Relaxed structures: P4/nmm LaOF(100) on I-42d CuGaSe2(110)

2 cells of LaOF(100) on 1 of CuGaSe2(110), with [01-1] along [1-11]; the film is strained by −2.5% and −4.8% in the plane and +3.5% along its normal. The learned potential PET-MAD placed the film on the substrate, for up to three pairs of terminations. DFT then relaxed up to 6 Å on each side of the interface, with the rest of the substrate held and the rest of the film rigid, and the same atoms of each slab alone.

The interface (12 Cu, 18 F, 12 Ga, 18 La, 18 O and 24 Se atoms), relaxed in r2SCAN+rVV10:
102
Lattice="6.7912 0 0 -2.1829 6.4309 0 0 0 56" pbc="T T F"
Se 3.39 2.473 7.538
Se -1.146 5.7 7.88
Ga 3.076 0.388 8.459
Cu 5.298 3.41 8.484
Cu 2.5 3.028 9.68
Ga 6.724 0.004 9.878
Se 0.098 2.423 9.893
Se 2.306 5.522 9.888
Se 3.437 2.401 11.824
Ga -1.067 3.226 11.848
Cu 1.205 6.423 11.834
Se -1.071 5.647 11.868
Cu 0 0 13.827
Se 0.021 2.399 13.842
Ga 2.304 3.215 13.827
Se 2.343 5.639 13.812
Ga 3.396 0 15.805
Se 3.435 2.424 15.82
Cu -1.091 3.215 15.805
Se -1.07 5.615 15.79
Ga 0 0 17.783
Se 0.039 2.424 17.767
Cu 2.304 3.215 17.783
Se 2.326 5.615 17.798
Se 3.417 2.399 19.745
Cu 3.396 0 19.761
Ga -1.091 3.215 19.761
Se -1.052 5.639 19.776
Cu 0 0 21.738
Ga 2.304 3.215 21.738
Se 2.343 5.639 21.723
Se 0.021 2.399 21.754
Ga 3.396 0 23.716
Se 3.435 2.424 23.732
Cu -1.091 3.215 23.716
Se -1.07 5.615 23.701
Se 0.052 2.413 25.638
Cu 2.321 3.202 25.721
Se 2.337 5.605 25.69
Ga -2.178 6.423 25.706
Cu 3.442 0.028 27.633
Ga 5.658 3.199 27.576
Se 3.378 2.419 27.731
Se -0.99 5.62 27.689
Se 0.017 2.349 29.523
Se 2.418 5.726 29.574
Ga 2.161 3.417 29.661
Cu -2.051 6.347 29.679
O 2.795 2.851 31.324
O -1.638 6.111 31.618
La 2.724 0.472 31.691
La 5.012 3.791 31.677
F 0.512 4.485 32.025
F 4.912 1.425 32.187
La 6.39 0.338 33.745
O 1.812 1.208 33.724
O 4.075 4.383 33.702
La 1.893 3.535 33.772
F -0.479 2.846 33.892
F 1.796 6.017 33.856
La 2.727 0.519 35.869
F 5.143 1.216 35.887
O 2.856 2.861 35.861
La 5.027 3.734 35.869
F 0.666 4.432 35.88
O -1.629 6.07 35.85
La 6.395 0.316 37.966
O 1.768 1.208 37.967
F -0.518 2.846 37.967
La 1.908 3.532 37.966
O 4.072 4.424 37.967
F 1.786 6.061 37.967
La 2.712 0.539 40.068
F 5.14 1.228 40.066
O 2.854 2.867 40.067
La 5.017 3.755 40.068
F 0.653 4.444 40.066
O -1.633 6.082 40.067
La 6.395 0.316 42.166
O 1.768 1.208 42.167
F -0.518 2.846 42.167
La 1.908 3.532 42.166
O 4.072 4.424 42.167
F 1.786 6.061 42.167
La 2.711 0.527 44.248
La 5.015 3.743 44.248
F 5.142 1.22 44.27
O 2.851 2.863 44.272
F 0.655 4.435 44.27
O -1.636 6.078 44.272
La 6.404 0.314 46.42
O 1.796 1.184 46.385
F -0.509 2.839 46.354
La 1.917 3.529 46.42
O 4.101 4.399 46.385
F 1.795 6.055 46.354
F 5.144 1.223 48.347
F 0.656 4.439 48.347
La 2.73 0.519 48.375
La 5.034 3.734 48.375
O 2.932 2.803 48.46
O -1.555 6.019 48.46

The strained slab of P4/nmm LaOF(100) alone (18 F, 18 La and 18 O atoms), relaxed in r2SCAN+rVV10:
54
Lattice="6.7912 0 0 -2.1829 6.4309 0 0 0 30.24" pbc="T T F"
O 2.948 2.795 6.75
O -1.539 6.01 6.75
La 2.736 0.513 6.848
F 5.148 1.219 6.799
La 5.04 3.729 6.848
F 0.661 4.434 6.799
La 6.407 0.316 8.759
O 1.801 1.184 8.813
F -0.504 2.836 8.837
La 1.92 3.531 8.759
O 4.105 4.399 8.813
F 1.8 6.051 8.837
La 2.725 0.521 10.941
F 5.148 1.218 10.916
O 2.859 2.859 10.917
La 5.029 3.737 10.941
F 0.661 4.434 10.916
O -1.628 6.074 10.917
La 6.396 0.318 13.019
O 1.769 1.21 13.02
F -0.517 2.847 13.02
La 1.909 3.533 13.019
O 4.073 4.426 13.02
F 1.787 6.063 13.02
La 2.713 0.541 15.121
F 5.141 1.23 15.119
O 2.855 2.869 15.121
La 5.018 3.757 15.121
F 0.654 4.445 15.119
O -1.632 6.084 15.121
La 6.396 0.318 17.22
O 1.769 1.21 17.22
F -0.517 2.847 17.221
La 1.909 3.533 17.22
O 4.073 4.426 17.22
F 1.787 6.063 17.221
La 2.712 0.529 19.301
F 5.143 1.222 19.323
O 2.852 2.864 19.325
La 5.016 3.744 19.301
F 0.656 4.437 19.323
O -1.635 6.08 19.325
O 1.797 1.186 21.438
F -0.508 2.841 21.407
O 4.102 4.401 21.438
F 1.796 6.056 21.407
La 6.405 0.315 21.474
La 1.918 3.531 21.474
La 2.731 0.52 23.428
F 5.144 1.225 23.4
La 5.035 3.736 23.428
F 0.657 4.44 23.4
O 2.933 2.805 23.513
O -1.554 6.021 23.513
